Relaxed crystal structures

Bi2In2Te5 (P-3m1), relaxed in HSEsol:
{"group": "P-3m1", "cell": {"a": 4.289, "c": 17.769}, "sites": [["Bi", "2d", "1/3", "2/3", 0.1155], ["In", "2c", 0, 0, 0.3392], ["Te", "1a", 0, 0, 0], ["Te", "2d", "1/3", "2/3", 0.4188], ["Te", "2d", "1/3", "2/3", 0.7818]]}

Bi2In2Te5 (Cm), relaxed in HSEsol:
{"group": "Cm", "cell": {"a": 14.516, "b": 4.363, "c": 10.684, "beta": 118.94}, "sites": [["In", "2a", 0.8, 0, 0.2], ["In", "2a", 0.5961, 0, 0.4046], ["Bi", "2a", 0.378, 0, 0.5923], ["Bi", "2a", 0.1842, 0, 0.8269], ["Te", "2a", 0.3856, 0, 0.1033], ["Te", "2a", 0.197, 0, 0.2967], ["Te", "2a", -0.0162, 0, 0.4964], ["Te", "2a", 0.7843, 0, 0.7044], ["Te", "2a", 0.5899, 0, 0.9223]]}

Zn3In2Te6 (R3), relaxed in HSEsol:
{"group": "R3", "cell": {"a": 7.454, "c": 21.301}, "sites": [["Zn", "9b", 0.0028, 0.315, 0], ["In", "3a", 0, 0, 0.1632], ["In", "3a", 0, 0, 0.4966], ["Te", "3a", 0, 0, 0.2953], ["Te", "3a", 0, 0, 0.6278], ["Te", "3a", 0, 0, 0.9492], ["Te", "9b", 0.0003, 0.2965, 0.7897]]}

BiInTe2 (R-3m), relaxed in HSEsol:
{"group": "R-3m", "cell": {"a": 4.48, "c": 22.278}, "sites": [["Bi", "3a", 0, 0, 0], ["In", "3b", 0, 0, 0.5], ["Te", "6c", 0, 0, 0.2536]]}
